Relaxed structures from a DFT study of CF2 adsorbed on bare AlN(10-10)

They can include metastable forms and reference structures, such as a clean host or a free molecule. Learned potentials proposed many of the starting structures, and made any amorphous part.

A slab (Al48CF2N48), relaxed in r2SCAN+rVV10 with the first 48 atoms held:
99
Lattice="10.556 0 0 -4.6852 8.7729 0 0 0 26" pbc="T T F"
N 8.3 0.931 5.001
N 0.482 2.393 5
N 3.22 3.856 5
N 5.958 5.318 5
N -1.861 6.78 5
N 0.877 8.242 5
Al 1.306 0.851 5.201
Al 4.044 2.313 5.201
Al 6.782 3.775 5.202
Al -1.037 5.237 5.201
Al 1.701 6.699 5.201
Al 4.439 8.161 5.201
Al 6.656 0.716 5.763
N 3.024 0.928 5.84
Al -1.162 2.178 5.763
N 5.762 2.39 5.841
Al 1.576 3.64 5.763
N -2.057 3.853 5.841
Al 4.313 5.102 5.763
N 0.681 5.315 5.84
Al -3.505 6.564 5.763
N 3.419 6.777 5.84
Al -0.767 8.026 5.763
N -4.399 8.239 5.84
N 6.92 0.221 7.64
N -0.898 1.683 7.64
N 1.84 3.146 7.64
N 4.577 4.608 7.64
N -3.241 6.07 7.64
N -0.503 7.532 7.64
Al -0.009 0.019 7.68
Al 2.728 1.482 7.68
Al 5.466 2.944 7.681
Al -2.352 4.406 7.681
Al 0.386 5.868 7.68
Al 3.123 7.33 7.68
Al 5.277 0.003 8.512
N 1.644 0.218 8.535
Al 8.015 1.465 8.512
N 4.381 1.681 8.535
Al 0.197 2.927 8.512
N 7.119 3.143 8.536
Al 2.934 4.389 8.512
N -0.699 4.605 8.535
Al 5.673 5.851 8.512
N 2.038 6.067 8.535
Al -2.146 7.314 8.512
N 4.777 7.529 8.535
Al 1.366 0.738 10.338
N 8.294 0.945 10.325
Al 4.105 2.191 10.348
N 0.472 2.412 10.322
Al 6.84 3.664 10.341
N 3.212 3.869 10.325
Al -0.976 5.124 10.342
N 5.95 5.345 10.325
Al 1.761 6.588 10.341
N -1.871 6.798 10.32
Al 4.506 8.042 10.348
N 0.858 8.263 10.325
Al 6.636 0.749 11.179
N 2.995 0.947 11.232
Al -1.183 2.214 11.174
N 5.751 2.415 11.207
Al 1.557 3.677 11.174
N -2.07 3.874 11.207
Al 4.297 5.137 11.179
N 0.671 5.338 11.207
Al -3.51 6.601 11.197
N 3.405 6.799 11.207
Al -0.794 8.051 11.198
N -4.398 8.273 11.232
N 6.935 0.192 13.016
N -0.877 1.666 13.021
N 1.842 3.119 13.022
N 4.594 4.579 13.016
N 7.323 6.037 13.009
N -0.48 7.507 13.009
Al 2.771 1.466 13.073
Al 5.492 2.908 13.083
Al 8.207 4.362 13.074
Al 0.421 5.841 13.074
Al 3.139 7.288 13.083
Al 5.851 8.748 13.072
Al 5.218 0.111 13.665
Al 7.956 1.569 13.663
Al 0.12 3.071 13.658
Al 2.881 4.497 13.663
Al 5.616 5.961 13.665
N 4.4 1.66 13.827
N 7.134 3.112 13.847
N -0.707 4.62 13.838
N 2.056 6.038 13.847
N 4.783 7.502 13.827
N 1.651 0.204 13.895
Al -2.095 7.217 13.859
C -2.746 8.44 15.222
F 2.7 0.547 15.96
F -3.899 8.3 15.963

A slab (Al48CF2N48), relaxed in r2SCAN+rVV10 with the first 48 atoms held:
99
Lattice="10.556 0 0 -4.6852 8.7729 0 0 0 26" pbc="T T F"
N 8.3 0.931 5.001
N 0.482 2.393 5
N 3.22 3.856 5
N 5.958 5.318 5
N -1.861 6.78 5
N 0.877 8.242 5
Al 1.306 0.851 5.201
Al 4.044 2.313 5.201
Al 6.782 3.775 5.202
Al -1.037 5.237 5.201
Al 1.701 6.699 5.201
Al 4.439 8.161 5.201
Al 6.656 0.716 5.763
N 3.024 0.928 5.84
Al -1.162 2.178 5.763
N 5.762 2.39 5.841
Al 1.576 3.64 5.763
N -2.057 3.853 5.841
Al 4.313 5.102 5.763
N 0.681 5.315 5.84
Al -3.505 6.564 5.763
N 3.419 6.777 5.84
Al -0.767 8.026 5.763
N -4.399 8.239 5.84
N 6.92 0.221 7.64
N -0.898 1.683 7.64
N 1.84 3.146 7.64
N 4.577 4.608 7.64
N -3.241 6.07 7.64
N -0.503 7.532 7.64
Al -0.009 0.019 7.68
Al 2.728 1.482 7.68
Al 5.466 2.944 7.681
Al -2.352 4.406 7.681
Al 0.386 5.868 7.68
Al 3.123 7.33 7.68
Al 5.277 0.003 8.512
N 1.644 0.218 8.535
Al 8.015 1.465 8.512
N 4.381 1.681 8.535
Al 0.197 2.927 8.512
N 7.119 3.143 8.536
Al 2.934 4.389 8.512
N -0.699 4.605 8.535
Al 5.673 5.851 8.512
N 2.038 6.067 8.535
Al -2.146 7.314 8.512
N 4.777 7.529 8.535
N 8.267 0.955 10.328
Al 4.105 2.201 10.334
N 0.477 2.401 10.328
N 3.219 3.876 10.317
Al -0.993 5.124 10.328
N 5.959 5.337 10.332
Al 1.753 6.597 10.33
N -1.866 6.807 10.315
Al 4.509 8.061 10.33
N 0.858 8.265 10.325
Al 1.374 0.722 10.35
Al 6.844 3.66 10.355
Al 6.607 0.744 11.217
N 3.029 0.972 11.224
Al 9.369 2.213 11.182
Al 1.569 3.662 11.163
N 8.483 3.879 11.216
Al 4.307 5.139 11.164
N 0.678 5.315 11.174
Al -3.494 6.602 11.224
N 3.415 6.792 11.184
Al -0.788 8.055 11.231
N 6.144 8.257 11.207
N 5.714 2.427 11.269
N 6.966 0.181 13.005
Al 2.737 1.428 13.048
N 9.66 1.629 12.999
N 1.911 3.179 13.032
Al 0.267 5.758 12.972
N -3.206 6.066 13.038
Al 3.258 7.352 12.986
N -0.536 7.452 12.979
Al 5.485 3.007 13.089
Al -2.334 4.386 13.116
N 4.523 4.647 13.057
Al -4.64 8.751 13.085
Al 7.945 1.583 13.649
Al 0.179 2.95 13.659
Al 2.779 4.674 13.657
Al 5.66 5.977 13.691
N 1.661 0.252 13.83
N 7.111 3.128 13.845
N -0.656 4.477 13.816
N 1.914 6.279 13.817
N 4.817 7.508 13.865
Al 0.918 8.039 13.927
N 4.354 1.771 14.021
Al -2.17 7.417 13.967
C 4.95 0.96 14.812
F -1.804 6.921 15.525
F 5.562 1.511 15.892
